Relaxed structures from a DFT study of one N atom on free-standing pristine hexagonal bilayer SiO2

They can include metastable forms, forms that only their symmetry keeps from distorting, and reference structures, such as a clean host or a free molecule. Many lattices were held, and may come from another functional. Learned potentials proposed many of the starting structures, and made any amorphous part.

A sheet (1 N, 56 O and 28 Si atoms, net moment 1 μB), relaxed in r2SCAN+rVV10:
85
Lattice="13.1536 4.5565 0 -10.5229 9.1131 0 0 0 18" pbc="T T F"
O 3.993 2.259 6.713
O 5.249 4.54 6.654
O -6.561 6.835 6.717
O -3.954 6.796 6.717
O -1.339 6.784 6.731
O 1.275 6.825 6.717
O 3.896 6.83 6.669
O 6.534 6.809 6.685
O -7.875 9.114 6.712
O -2.626 9.076 6.699
O 2.603 9.125 6.684
O 7.854 9.086 6.688
O -1.258 11.344 6.727
O -3.886 11.389 6.691
O 1.361 11.439 6.728
O 3.982 11.377 6.717
O 1.333 2.26 6.837
O 0.002 4.513 6.816
O 10.494 4.562 6.778
O 9.191 6.839 6.788
O -1.315 2.251 6.986
Si 5.315 3.033 7.22
Si -5.27 6.039 7.248
Si 5.206 6.055 7.202
Si 2.592 7.604 7.22
Si 7.833 7.577 7.248
Si -2.59 10.596 7.236
Si 2.656 10.636 7.247
Si 2.687 1.506 7.28
Si -0.019 6.053 7.288
Si -7.869 7.598 7.255
Si -2.646 7.562 7.255
Si 0.026 12.146 7.281
Si 0.033 3.018 7.417
Si 10.47 6.056 7.381
O 5.38 3.07 8.833
O 5.138 6.028 8.814
O 2.58 7.64 8.832
O -2.576 10.567 8.848
O 2.789 1.489 8.889
O -5.275 6 8.862
O -0.027 6.084 8.9
O -7.854 7.623 8.868
O -2.667 7.572 8.868
O 7.734 7.591 8.856
O 2.68 10.625 8.861
O 0.043 12.13 8.895
O 0.131 3.065 9.03
O 10.337 5.984 8.988
Si 5.455 3.061 10.444
Si 5.065 6.057 10.426
Si 2.544 7.636 10.444
Si 2.888 1.513 10.495
Si -5.279 5.995 10.475
Si -0.041 6.154 10.51
Si -7.843 7.61 10.481
Si -2.706 7.555 10.482
Si 7.63 7.555 10.463
Si -2.538 10.573 10.46
Si 2.721 10.64 10.474
Si 0.062 12.065 10.507
Si 0.362 3.156 10.621
Si 10.13 5.941 10.588
O 4.296 2.095 10.996
O 6.844 2.463 10.979
O 5.306 4.569 10.99
O 8.653 6.43 11.003
O 3.639 6.574 10.953
O -1.432 6.749 11.039
O -6.592 6.752 11.009
O -4.007 6.798 11.023
O 6.166 7.104 10.951
O 1.112 7.164 10.993
O 7.931 9.034 11.023
O -7.8 9.122 11.041
O -2.742 9.076 11.012
O 2.827 9.12 10.998
O -1.137 11.125 11.008
O 1.417 11.391 11.033
O 3.981 11.46 11.022
O 1.763 2.518 11.058
O 10.425 4.446 11.108
O 0.225 4.677 11.11
N -1.99 2.654 11.192
O -0.714 2.13 11.346

A sheet (1 N, 56 O and 28 Si atoms, net moment 1 μB), relaxed in r2SCAN+rVV10:
85
Lattice="13.1536 4.5565 0 -10.5229 9.1131 0 0 0 18" pbc="T T F"
O 1.299 2.321 6.728
O 3.947 2.257 6.702
O 5.302 4.5 6.695
O -0.046 4.557 6.722
O -3.953 6.821 6.675
O -1.313 6.834 6.684
O 1.329 6.803 6.651
O 3.969 6.768 6.658
O 6.587 6.81 6.675
O -6.587 6.886 6.681
O -7.951 9.142 6.7
O -2.611 9.09 6.726
O 2.658 9.069 6.663
O 7.855 9.125 6.696
O -3.926 11.339 6.724
O 3.953 11.372 6.656
O -1.332 2.25 6.821
O 9.203 6.838 6.821
O -1.293 11.379 6.774
O 1.335 11.368 6.765
O 10.519 4.54 6.971
Si 2.609 1.543 7.247
Si 5.278 2.986 7.243
Si 5.287 6.023 7.213
Si -5.288 6.098 7.215
Si 0.005 6.085 7.223
Si 2.659 7.542 7.187
Si -7.92 7.618 7.217
Si -2.636 7.564 7.233
Si 2.668 10.583 7.222
Si -0.019 3.054 7.292
Si 7.857 7.612 7.256
Si -2.609 10.599 7.28
Si 10.504 6.089 7.409
Si 0.026 12.093 7.367
O 5.305 6.005 8.828
O -5.31 6.135 8.827
O 0.031 6.142 8.836
O -2.657 7.519 8.845
O 2.68 7.505 8.798
O -7.953 7.636 8.831
O 2.752 10.529 8.83
O 2.606 1.575 8.86
O 5.278 2.955 8.855
O -0.006 3.102 8.903
O 7.763 7.667 8.864
O -2.605 10.574 8.894
O 10.482 6.193 9.022
O 0.046 11.943 8.973
Si 5.29 5.945 10.44
Si -5.371 6.163 10.438
Si 0.049 6.176 10.449
Si 2.737 7.491 10.409
Si -7.956 7.692 10.444
Si 2.794 10.435 10.437
Si 2.587 1.583 10.474
Si 5.297 2.945 10.468
Si 0.028 3.165 10.513
Si -2.662 7.495 10.458
Si 7.714 7.746 10.471
Si -2.63 10.521 10.506
Si 10.434 6.449 10.611
Si 0.126 11.753 10.573
O 3.853 6.467 10.944
O 3.171 8.951 10.923
O 3.932 2.288 11.011
O 1.3 2.35 11.045
O 5.454 4.452 10.991
O 0.203 4.681 11.011
O -3.953 6.692 10.991
O -1.333 6.777 10.999
O 6.518 6.817 11.014
O -6.556 7.103 10.968
O 1.282 7.078 10.964
O 9.159 7.32 11.038
O -2.675 9 11.014
O -8.037 9.189 11
O 7.452 9.244 10.976
O 1.307 10.74 10.986
O -3.964 11.24 11.03
O 3.919 11.438 10.999
O -1.351 2.566 11.103
O -1.309 11.244 11.098
N 11.212 4.18 11.168
O 10.11 5.004 11.349

A sheet (1 N, 56 O and 28 Si atoms, net moment 3 μB), relaxed in r2SCAN+rVV10:
85
Lattice="13.1536 4.5565 0 -10.5229 9.1131 0 0 0 18" pbc="T T F"
O -1.331 2.305 5.911
O 1.3 2.252 5.911
O 3.93 2.305 5.911
O -5.232 4.557 5.91
O 0.03 4.557 5.91
O 5.292 4.557 5.911
O 10.553 4.556 5.912
O -6.593 6.809 5.912
O -1.331 6.809 5.91
O 3.93 6.809 5.911
O 9.192 6.809 5.911
O -3.961 6.861 5.911
O 1.3 6.861 5.911
O 6.561 6.861 5.911
O -7.862 9.113 5.912
O -2.601 9.113 5.911
O 2.661 9.114 5.912
O -3.962 11.366 5.911
O -1.331 11.418 5.911
O 1.299 11.365 5.912
O 3.93 11.418 5.912
Si 2.63 1.519 6.447
Si 0 3.038 6.446
Si 5.261 3.038 6.447
Si -5.262 6.076 6.446
Si 0 6.076 6.446
Si 5.261 6.076 6.446
Si 10.522 6.076 6.446
Si -7.893 7.595 6.447
Si -2.631 7.594 6.446
Si 2.63 7.595 6.446
Si 7.892 7.595 6.446
Si -2.632 10.632 6.446
Si 2.63 10.632 6.448
Si -0.001 12.151 6.447
O 2.63 1.519 8.06
O 0.001 3.038 8.059
O 5.26 3.038 8.059
O -5.261 6.075 8.059
O 0.001 6.075 8.059
O 5.261 6.075 8.059
O 10.522 6.075 8.059
O -7.892 7.595 8.06
O -2.63 7.593 8.058
O 2.631 7.594 8.059
O 7.892 7.595 8.059
O -2.631 10.633 8.059
O 2.631 10.633 8.06
O 0 12.151 8.06
Si 2.63 1.519 9.672
Si 0 3.038 9.671
Si 5.261 3.038 9.672
Si -5.261 6.076 9.671
Si 0 6.075 9.671
Si 5.261 6.076 9.671
Si 10.522 6.076 9.671
Si -7.892 7.595 9.673
Si -2.63 7.594 9.671
Si 2.63 7.595 9.672
Si 7.892 7.595 9.671
Si -2.631 10.632 9.671
Si 2.631 10.632 9.673
Si -0.001 12.151 9.672
O -1.312 2.272 10.206
O 1.319 2.285 10.208
O 3.95 2.271 10.208
O 6.581 2.286 10.207
O -0.009 4.556 10.207
O 5.252 4.557 10.207
O 10.509 4.557 10.208
O -6.571 6.844 10.208
O -3.941 6.827 10.207
O -1.311 6.842 10.207
O 1.319 6.827 10.207
O 3.95 6.843 10.207
O 6.58 6.828 10.206
O 9.211 6.844 10.207
O -7.901 9.113 10.208
O -2.64 9.113 10.206
O 2.62 9.113 10.208
O 7.883 9.114 10.207
O -1.311 11.382 10.208
O 1.32 11.4 10.209
O 3.952 11.382 10.208
N 13.086 4.548 12.09

A sheet (1 N, 56 O and 28 Si atoms, net moment 3 μB), relaxed in r2SCAN+rVV10:
85
Lattice="13.1536 4.5565 0 -10.5229 9.1131 0 0 0 18" pbc="T T F"
O -1.302 2.255 5.438
O 1.329 2.304 5.439
O 3.959 2.251 5.436
O 6.59 2.303 5.436
O -0.029 4.556 5.438
O 5.23 4.556 5.436
O 10.493 4.558 5.438
O -3.933 6.813 5.436
O 1.329 6.809 5.435
O 6.591 6.81 5.436
O -6.563 6.86 5.436
O -1.302 6.859 5.436
O 3.96 6.862 5.436
O 9.221 6.86 5.437
O -7.925 9.112 5.436
O -2.658 9.114 5.437
O 2.598 9.113 5.436
O 7.863 9.114 5.437
O -1.301 11.368 5.437
O 1.33 11.419 5.437
O 3.96 11.364 5.437
Si 2.629 1.517 5.972
Si -0.001 3.038 5.975
Si 5.26 3.037 5.972
Si -5.262 6.076 5.972
Si -0.001 6.075 5.972
Si 5.26 6.075 5.972
Si 10.522 6.077 5.974
Si -7.893 7.593 5.972
Si -2.631 7.595 5.972
Si 2.629 7.594 5.972
Si 7.891 7.595 5.973
Si -2.631 10.633 5.973
Si 2.629 10.632 5.972
Si 0 12.153 5.973
O 2.631 1.516 7.585
O -0.002 3.037 7.587
O 5.259 3.037 7.585
O -5.262 6.076 7.585
O -0.001 6.077 7.585
O 5.261 6.075 7.584
O 10.522 6.077 7.586
O -7.893 7.593 7.585
O -2.631 7.595 7.585
O 2.629 7.595 7.584
O 7.891 7.594 7.585
O -2.632 10.634 7.585
O 2.629 10.632 7.585
O -0.001 12.152 7.586
Si 2.63 1.518 9.198
Si -0.002 3.037 9.2
Si 5.259 3.038 9.197
Si -5.262 6.075 9.197
Si -0.001 6.076 9.197
Si 5.26 6.076 9.197
Si 10.522 6.076 9.199
Si -7.893 7.593 9.198
Si -2.631 7.595 9.197
Si 2.629 7.594 9.197
Si 7.891 7.594 9.198
Si -2.632 10.633 9.198
Si 2.629 10.632 9.197
Si -0.001 12.151 9.198
O -1.305 2.258 9.736
O 1.326 2.297 9.732
O 3.956 2.258 9.733
O 6.587 2.3 9.733
O -0.027 4.557 9.732
O 5.236 4.557 9.732
O 10.499 4.557 9.735
O -3.934 6.814 9.733
O 1.327 6.813 9.733
O 6.587 6.815 9.733
O -6.566 6.854 9.733
O -1.304 6.857 9.733
O 3.957 6.856 9.732
O 9.217 6.854 9.734
O -7.916 9.112 9.734
O -2.656 9.114 9.733
O 2.605 9.113 9.733
O 7.868 9.113 9.733
O -1.305 11.372 9.734
O 1.326 11.412 9.734
O 3.957 11.37 9.733
N 0 3.038 12.564

A sheet (1 N, 56 O and 28 Si atoms, net moment 1 μB), relaxed in r2SCAN+rVV10:
85
Lattice="13.1536 4.5565 0 -10.5229 9.1131 0 0 0 18" pbc="T T F"
O -7.863 9.125 6.545
O 3.959 2.315 6.55
O 5.298 4.56 6.561
O 10.505 4.569 6.61
O -1.365 6.746 6.644
O -6.606 6.825 6.592
O 3.869 6.797 6.6
O 9.15 6.834 6.623
O -3.985 6.858 6.608
O 1.247 6.85 6.645
O 6.503 6.878 6.606
O -2.584 9.082 6.587
O 2.621 9.116 6.601
O 7.881 9.121 6.599
O -3.927 11.355 6.568
O -1.301 11.39 6.596
O 1.318 11.404 6.604
O 3.936 11.411 6.589
O 1.298 2.237 6.672
O 0.024 4.511 6.733
O -1.349 2.285 6.79
Si 2.672 1.52 7.115
Si 5.295 3.038 7.095
Si -5.29 6.082 7.137
Si 5.208 6.068 7.122
Si -7.902 7.62 7.117
Si 2.581 7.598 7.148
Si 7.833 7.608 7.143
Si -2.608 10.605 7.115
Si 2.633 10.639 7.133
Si 0.004 12.16 7.14
Si -0.03 6.045 7.21
Si 10.452 6.071 7.189
Si -2.649 7.573 7.151
Si 0.013 2.997 7.284
O 2.79 1.491 8.717
O 5.344 3.055 8.707
O 5.168 6.045 8.735
O -5.306 6.076 8.749
O -7.909 7.661 8.73
O -2.589 10.587 8.727
O 2.649 10.643 8.746
O 10.308 6.009 8.799
O -0.04 6.07 8.821
O -2.668 7.588 8.765
O 2.578 7.628 8.761
O 7.791 7.616 8.759
O 0.017 12.173 8.755
O 0.081 2.953 8.894
Si 2.812 1.575 10.327
Si 5.395 3.027 10.321
Si 5.123 6.041 10.347
Si -7.906 7.688 10.344
Si -2.561 10.601 10.338
Si 10.244 6.005 10.4
Si -5.323 6.102 10.361
Si -0.045 6.109 10.434
Si -2.693 7.58 10.378
Si 2.558 7.635 10.374
Si 7.703 7.624 10.368
Si 2.681 10.665 10.359
Si 0.034 12.115 10.366
Si 0.223 3.089 10.51
O 4.277 2.001 10.848
O 1.789 2.711 10.806
N -1.558 2.445 10.871
O 6.819 2.497 10.85
O 5.162 4.521 10.878
O -3.963 6.754 10.911
O -1.379 6.848 10.946
O 3.801 6.763 10.899
O 8.961 6.79 10.946
O 6.385 6.877 10.89
O -6.548 7.006 10.879
O 1.209 6.976 10.938
O -2.782 9.106 10.896
O 7.712 9.142 10.903
O -8.044 9.204 10.88
O 2.644 9.152 10.907
O -1.147 11.152 10.873
O 4.015 11.376 10.893
O 1.424 11.516 10.897
O 10.35 4.502 10.952
O 0.048 4.612 11.019
O -0.46 1.832 11.455

A sheet (1 N, 56 O and 28 Si atoms, net moment 1 μB), relaxed in r2SCAN+rVV10:
85
Lattice="13.1536 4.5565 0 -10.5229 9.1131 0 0 0 18" pbc="T T F"
O -3.945 11.388 6.648
O 3.944 2.294 6.722
O 5.24 4.555 6.686
O -3.951 6.747 6.698
O -1.31 6.84 6.681
O 1.329 6.849 6.706
O 6.589 6.783 6.73
O -6.571 6.85 6.706
O 3.953 6.859 6.681
O -7.886 9.149 6.731
O -2.697 9.061 6.658
O 2.649 9.148 6.687
O 7.836 9.071 6.726
O -1.319 11.324 6.66
O 1.324 11.401 6.657
O 3.964 11.431 6.704
O 1.303 2.305 6.823
O 10.492 4.53 6.76
O -0.021 4.563 6.828
O 9.229 6.835 6.775
O -1.31 2.251 6.973
Si 5.28 3.04 7.223
Si -5.289 6.037 7.246
Si 5.241 6.067 7.237
Si -2.655 7.548 7.216
Si 2.645 7.629 7.223
Si -2.655 10.583 7.184
Si 2.644 10.669 7.221
Si -0.017 12.096 7.219
Si 2.642 1.544 7.294
Si 0.005 6.115 7.264
Si -7.874 7.626 7.252
Si 7.883 7.561 7.283
Si 0.009 3.061 7.413
Si 10.492 6.025 7.366
O 5.343 3.047 8.835
O 5.193 6.062 8.85
O -2.662 7.525 8.83
O 2.666 7.669 8.835
O -2.678 10.548 8.795
O 2.642 10.709 8.835
O -0.022 11.998 8.827
O 2.691 1.557 8.905
O -5.315 6.021 8.859
O 0.006 6.223 8.873
O 7.865 7.546 8.897
O -7.848 7.645 8.864
O 0.088 3.131 9.027
O 10.37 5.93 8.972
Si 5.381 3.047 10.448
Si -2.723 7.51 10.443
Si 2.661 7.734 10.446
Si -2.66 10.491 10.406
Si 2.688 10.741 10.448
Si -0.085 11.913 10.435
Si 2.764 1.559 10.515
Si -5.315 6 10.472
Si 5.171 6.054 10.462
Si 0.048 6.305 10.48
Si 7.809 7.54 10.509
Si -7.851 7.665 10.478
Si 0.284 3.298 10.616
Si 10.247 5.765 10.572
O -2.998 9.016 10.943
O -1.175 10.837 10.917
O 4.169 2.157 11.01
O 6.783 2.438 10.961
O 9.948 4.237 10.983
O 5.199 4.542 11.001
O 0.383 4.837 11.049
O -3.929 6.613 10.993
O 3.839 6.785 10.998
O 6.476 6.805 11.018
O -6.563 6.86 11.015
O -1.349 6.892 11.018
O 1.225 7.266 10.987
O 7.753 9.055 11.034
O -7.838 9.165 11.049
O 2.864 9.234 10.976
O 1.349 11.452 10.999
O 3.95 11.549 11.005
O 1.561 2.461 11.105
O 9.101 6.765 11.1
N -1.287 1.478 11.164
O -1.125 2.844 11.352

A sheet (1 N, 56 O and 28 Si atoms, net moment 1 μB), relaxed in r2SCAN+rVV10:
85
Lattice="13.1536 4.5565 0 -10.5229 9.1131 0 0 0 18" pbc="T T F"
O 0.092 4.664 6.635
O 1.466 2.302 6.655
O -1.29 6.908 6.827
O 4.06 2.274 6.869
O 6.663 2.353 6.921
O 5.284 4.603 6.926
O -6.551 6.789 6.929
O -3.931 6.905 6.923
O 1.389 6.902 6.854
O 4.059 6.917 6.925
O -7.799 9.101 6.857
O -2.549 9.197 6.921
O 2.689 9.162 6.931
O 3.964 11.436 6.937
O -1.153 2.366 7.011
O -5.151 4.557 6.969
O 6.719 6.814 7.007
O 1.347 11.433 6.98
O -1.254 11.527 7.012
Si 0.231 3.169 7.208
Si 2.723 1.523 7.337
O 10.747 4.645 7.267
Si 0.044 6.146 7.31
O 9.394 6.948 7.265
Si 5.334 3.082 7.446
Si -7.845 7.597 7.443
Si 2.707 7.635 7.434
Si -2.595 7.664 7.419
Si -5.209 6.085 7.481
Si 5.346 6.11 7.492
Si -2.561 10.713 7.494
Si 2.664 10.667 7.498
Si 7.965 7.631 7.619
Si 0.074 12.184 7.631
Si 10.735 6.187 7.662
O 0.497 3.337 8.788
O -0.021 6.069 8.927
O 2.619 1.524 8.955
O -2.598 7.618 9.032
O 2.646 7.592 9.043
O 5.275 3.048 9.054
O -5.234 6.09 9.097
O 5.262 6.107 9.098
O -7.859 7.616 9.055
O -2.602 10.634 9.1
O 2.666 10.638 9.114
O 7.812 7.786 9.206
O 0.137 11.988 9.219
O 8.556 4.936 9.39
N 10.885 6.282 9.493
O -1.311 2.177 10.324
Si 0.101 3.102 10.303
Si 9.528 5.503 10.459
Si -0.046 6.058 10.542
Si 2.61 1.527 10.572
Si -2.633 7.598 10.644
Si 5.268 3.047 10.662
Si -5.25 6.097 10.713
Si 5.23 6.072 10.707
Si 2.603 7.549 10.653
Si -7.877 7.609 10.667
Si -2.642 10.614 10.708
Si 2.664 10.6 10.729
Si 7.783 7.661 10.814
Si 0.022 12.035 10.828
O -0.187 4.501 11.023
O 1.233 2.262 11.057
O 3.901 2.306 11.135
O 1.291 6.732 11.119
O -1.289 6.867 11.142
O 6.564 2.274 11.228
O 5.274 4.551 11.23
O -3.889 6.781 11.214
O 3.866 6.751 11.228
O -6.52 6.947 11.221
O -7.959 9.144 11.158
O -2.724 9.089 11.218
O 2.601 9.06 11.216
O 4.019 11.324 11.225
O 9.051 6.79 11.342
O 6.437 6.942 11.312
O -1.276 11.216 11.314
O 10.398 4.452 11.354
O -5.316 4.62 11.355
O 1.394 11.374 11.365

A sheet (1 N, 56 O and 28 Si atoms, net moment 1 μB), relaxed in r2SCAN+rVV10:
85
Lattice="13.1536 4.5565 0 -10.5229 9.1131 0 0 0 18" pbc="T T F"
O 10.584 4.536 6.749
O 9.213 6.889 6.746
O 1.314 2.285 6.835
O -5.256 4.589 6.841
O -0.009 4.564 6.834
O 5.301 4.563 6.845
O 3.963 6.821 6.845
O -2.598 9.129 6.845
O -3.939 11.385 6.846
O 1.332 11.366 6.844
O 3.95 2.304 6.857
O -1.298 6.848 6.852
O 1.334 6.83 6.855
O -6.56 6.868 6.851
O -3.929 6.859 6.852
O 6.593 6.863 6.88
O -7.888 9.132 6.854
O 2.666 9.105 6.851
O -1.299 11.412 6.881
O 3.962 11.399 6.852
O -1.323 2.279 6.957
Si 10.474 6.048 7.285
Si 2.636 1.538 7.386
Si 5.28 3.047 7.387
Si 0.018 3.056 7.393
Si -5.247 6.103 7.386
Si 0.012 6.081 7.385
Si 5.285 6.078 7.39
Si -7.882 7.612 7.388
Si -2.611 7.613 7.387
Si 2.655 7.586 7.387
Si 7.916 7.627 7.381
Si -2.617 10.645 7.391
Si 2.654 10.624 7.387
Si 0.035 12.156 7.384
O 2.62 1.546 9
O 5.276 3.043 9
O 0.064 3.083 9
O 8.982 5.189 9
N 10.149 5.862 9
O -5.248 6.107 8.999
O 0.011 6.064 8.999
O 5.264 6.071 9
O -7.884 7.614 9
O -2.608 7.613 9
O 2.653 7.584 9
O 7.971 7.683 8.999
O -2.633 10.63 9
O 2.66 10.621 9
O 0.111 12.176 9.001
Si 2.635 1.538 10.614
Si 5.28 3.046 10.613
Si 0.018 3.056 10.606
Si -5.247 6.102 10.612
Si 0.012 6.081 10.613
Si 5.285 6.077 10.609
Si -7.881 7.612 10.612
Si -2.61 7.613 10.613
Si 2.655 7.585 10.612
Si 7.916 7.626 10.617
Si -2.617 10.645 10.61
Si 2.655 10.623 10.613
Si 0.036 12.156 10.619
Si 10.475 6.048 10.715
O -1.315 2.264 11.042
O 3.959 2.287 11.143
O -3.918 6.84 11.147
O 1.344 6.813 11.144
O 6.603 6.846 11.119
O -6.549 6.885 11.149
O -1.287 6.865 11.147
O -7.908 9.132 11.146
O 2.648 9.104 11.149
O -1.289 11.395 11.12
O 3.973 11.382 11.148
O 1.323 2.3 11.165
O 6.593 2.287 11.155
O -5.274 4.588 11.157
O -0.027 4.564 11.164
O 5.282 4.562 11.155
O 3.973 6.836 11.154
O -2.618 9.128 11.155
O 1.342 11.38 11.157
O 10.569 4.536 11.254
O 9.222 6.901 11.251

A sheet (1 N, 56 O and 28 Si atoms, net moment 1 μB), relaxed in r2SCAN+rVV10:
85
Lattice="13.1536 4.5565 0 -10.5229 9.1131 0 0 0 18" pbc="T T F"
O 10.392 4.46 6.639
O -5.327 4.627 6.641
O 1.397 11.387 6.633
O 9.054 6.805 6.653
O 6.439 6.938 6.683
O -1.269 11.216 6.684
O 6.575 2.288 6.768
O 5.261 4.553 6.766
O -3.889 6.783 6.784
O 3.867 6.763 6.768
O -6.52 6.96 6.776
O -7.98 9.144 6.839
O -2.727 9.094 6.78
O 2.575 9.057 6.783
O 4.022 11.308 6.772
O 1.251 2.286 6.934
O 3.916 2.288 6.859
O 1.292 6.708 6.883
O -1.288 6.875 6.857
O -0.22 4.494 6.986
Si 7.78 7.668 7.181
Si 0.023 12.044 7.168
Si 5.272 3.049 7.333
Si -5.253 6.105 7.284
Si 5.226 6.076 7.288
Si 2.594 7.544 7.345
Si -7.883 7.608 7.329
Si -2.637 10.619 7.289
Si 2.658 10.597 7.269
Si 2.614 1.527 7.423
Si -2.634 7.603 7.355
Si 9.529 5.516 7.535
Si -0.055 6.051 7.46
O -1.263 2.108 7.691
Si 0.106 3.098 7.698
N 10.885 6.291 8.504
O 8.556 4.953 8.606
O 7.807 7.794 8.789
O 0.137 12.003 8.777
O 5.278 3.051 8.942
O -5.237 6.096 8.9
O 5.259 6.11 8.897
O -7.865 7.616 8.941
O -2.599 10.638 8.898
O 2.662 10.638 8.884
O 2.619 1.526 9.04
O -2.6 7.622 8.967
O 2.639 7.59 8.955
O -0.03 6.071 9.075
O 0.505 3.349 9.21
Si 10.732 6.193 10.334
Si 7.962 7.636 10.376
Si 0.073 12.192 10.367
Si 5.333 3.084 10.549
Si -5.213 6.09 10.516
Si 5.343 6.113 10.504
Si -2.561 10.717 10.504
Si 2.661 10.669 10.5
Si -7.849 7.599 10.554
Si 2.702 7.635 10.564
Si -2.597 7.668 10.58
Si 2.722 1.525 10.658
O 10.743 4.652 10.735
Si 0.039 6.147 10.692
O 9.393 6.956 10.729
Si 0.232 3.173 10.789
O -1.152 2.368 10.981
O -5.156 4.561 11.028
O 6.717 6.816 10.987
O 1.345 11.438 11.016
O -1.254 11.531 10.985
O 4.061 2.274 11.125
O 6.664 2.358 11.076
O 5.281 4.606 11.069
O -6.554 6.794 11.068
O -3.935 6.909 11.074
O 1.386 6.901 11.147
O 4.057 6.92 11.071
O -7.804 9.103 11.139
O -2.552 9.201 11.077
O 2.683 9.163 11.066
O 3.961 11.436 11.061
O -1.294 6.912 11.175
O 1.467 2.307 11.342
O 0.087 4.666 11.367

A sheet (1 N, 56 O and 28 Si atoms, net moment 1 μB), relaxed in r2SCAN+rVV10:
85
Lattice="13.1536 4.5565 0 -10.5229 9.1131 0 0 0 18" pbc="T T F"
O 1.311 2.284 6.128
O 3.946 2.284 6.124
O 5.275 4.548 6.124
O 0.006 4.564 6.13
O -6.585 6.839 6.117
O -3.952 6.833 6.115
O -1.315 6.83 6.12
O 1.32 6.845 6.127
O 3.951 6.823 6.126
O 6.58 6.832 6.121
O -7.892 9.123 6.124
O -2.623 9.104 6.122
O 2.649 9.114 6.132
O 7.887 9.114 6.118
O -3.945 11.376 6.123
O 3.939 11.406 6.127
O -1.319 2.285 6.161
O 10.529 4.556 6.152
O 9.21 6.835 6.156
O -1.316 11.393 6.159
O 1.309 11.382 6.163
Si 2.63 1.528 6.662
Si 0.004 3.049 6.674
Si 5.268 3.03 6.661
Si -5.27 6.078 6.652
Si 0.006 6.084 6.662
Si 5.269 6.067 6.66
Si 10.523 6.074 6.691
Si -7.895 7.605 6.659
Si -2.633 7.584 6.654
Si 2.642 7.593 6.664
Si 7.886 7.599 6.665
Si -2.633 10.618 6.668
Si 2.639 10.63 6.674
Si -0.001 12.152 6.692
O 2.629 1.535 8.275
O 5.274 3.024 8.273
O 0.013 3.061 8.286
O 10.52 6.049 8.308
O -5.277 6.082 8.264
O 0.008 6.095 8.275
O 5.274 6.062 8.273
O -7.895 7.609 8.272
O -2.638 7.571 8.267
O 2.65 7.59 8.277
O 7.869 7.612 8.276
O -2.647 10.6 8.279
O 2.654 10.623 8.286
O -0.004 12.177 8.309
Si 2.631 1.535 9.887
Si 5.274 3.023 9.887
Si 0.019 3.075 9.899
Si -5.285 6.083 9.877
Si 0.011 6.105 9.888
Si 5.276 6.052 9.886
Si 10.516 6.166 9.914
Si -7.89 7.622 9.885
Si -2.647 7.56 9.88
Si 2.659 7.587 9.89
Si 7.861 7.624 9.889
Si -2.652 10.581 9.892
Si 2.666 10.616 9.899
Si -0.006 12.059 9.915
O 4.008 2.181 10.419
O -1.26 2.256 10.435
O 1.379 2.394 10.428
O 6.64 2.358 10.425
O 5.176 4.537 10.421
O -0.069 4.591 10.429
O -3.882 6.67 10.409
O 6.644 6.715 10.422
O 1.369 6.785 10.423
O -1.261 6.939 10.417
O 4.006 6.884 10.422
O -6.504 6.99 10.411
O 9.27 7.047 10.419
O -8.018 9.135 10.419
O -2.814 9.069 10.418
O 2.609 9.101 10.433
O 7.675 9.133 10.414
O -1.252 11.178 10.422
O 4.013 11.32 10.428
O 1.372 11.413 10.435
N 10.375 4.556 10.557
O 10.267 4.557 11.885

A sheet (1 N, 56 O and 28 Si atoms, net moment 1 μB), relaxed in r2SCAN+rVV10:
85
Lattice="13.1536 4.5565 0 -10.5229 9.1131 0 0 0 18" pbc="T T F"
O -1.434 11.407 6.482
O 10.56 4.595 6.653
O 1.261 2.2 6.849
O 3.88 2.334 6.829
O 0.053 4.545 6.844
O 5.287 4.567 6.829
O -1.352 6.762 6.825
O -4.008 6.871 6.826
O -2.607 9.08 6.755
O -4.027 11.327 6.775
O 1.236 11.31 6.795
O -5.224 4.552 6.854
O -6.659 6.754 6.863
O 3.916 6.815 6.872
O 9.173 6.783 6.905
O 1.284 6.883 6.872
O 6.549 6.874 6.858
O -7.846 9.099 6.859
O 2.652 9.132 6.938
O -1.365 2.321 6.953
O 3.844 11.465 6.99
Si -0.111 12.151 7.026
Si -2.653 10.619 7.23
Si 5.233 3.039 7.343
Si -2.649 7.576 7.334
Si 2.613 1.508 7.386
Si 0.002 3.034 7.407
Si 10.503 6.032 7.418
Si -5.292 6.071 7.385
Si -0.008 6.064 7.383
Si 5.253 6.079 7.39
Si -7.919 7.592 7.427
Si 2.62 7.598 7.426
Si 7.88 7.596 7.406
Si 2.547 10.646 7.485
O -0.464 12.137 8.635
O -2.569 10.641 8.849
O -2.628 7.593 8.945
O 2.637 1.517 9.001
O 5.262 3.039 8.953
O 0.066 3.07 9.013
O 10.454 5.922 9.042
O -5.27 6.091 8.999
O -0.007 6.061 8.996
O 5.273 6.071 9.003
O -7.852 7.62 9.033
O 2.635 7.568 9.037
O 7.872 7.624 9.016
O 2.477 10.601 9.109
N 0.691 12.514 9.306
Si -2.52 10.677 10.468
Si 2.667 1.527 10.615
Si 0.039 3.048 10.62
Si 5.321 3.027 10.563
Si -5.241 6.11 10.613
Si -0.003 6.072 10.61
Si 5.287 6.063 10.617
Si -7.868 7.609 10.641
Si -2.606 7.629 10.556
Si 2.645 7.561 10.648
Si 7.901 7.625 10.626
Si 10.527 6.057 10.667
Si 2.637 10.605 10.73
Si 0.181 12.228 10.947
O 6.71 2.354 11.023
O -2.582 9.166 11.032
O -1.256 2.223 11.104
O 4.048 2.2 11.117
O 5.271 4.536 11.129
O -3.909 6.864 11.117
O -1.293 6.887 11.12
O 9.252 6.917 11.147
O -1.182 11.376 11.056
O 1.397 2.363 11.161
O -5.278 4.591 11.157
O -0.06 4.56 11.166
O 1.335 6.779 11.164
O 3.976 6.819 11.17
O 6.609 6.817 11.158
O -6.522 6.908 11.177
O -7.949 9.129 11.172
O 2.631 9.069 11.215
O 4.015 11.32 11.15
O 10.482 4.633 11.467
O 1.439 11.386 11.518
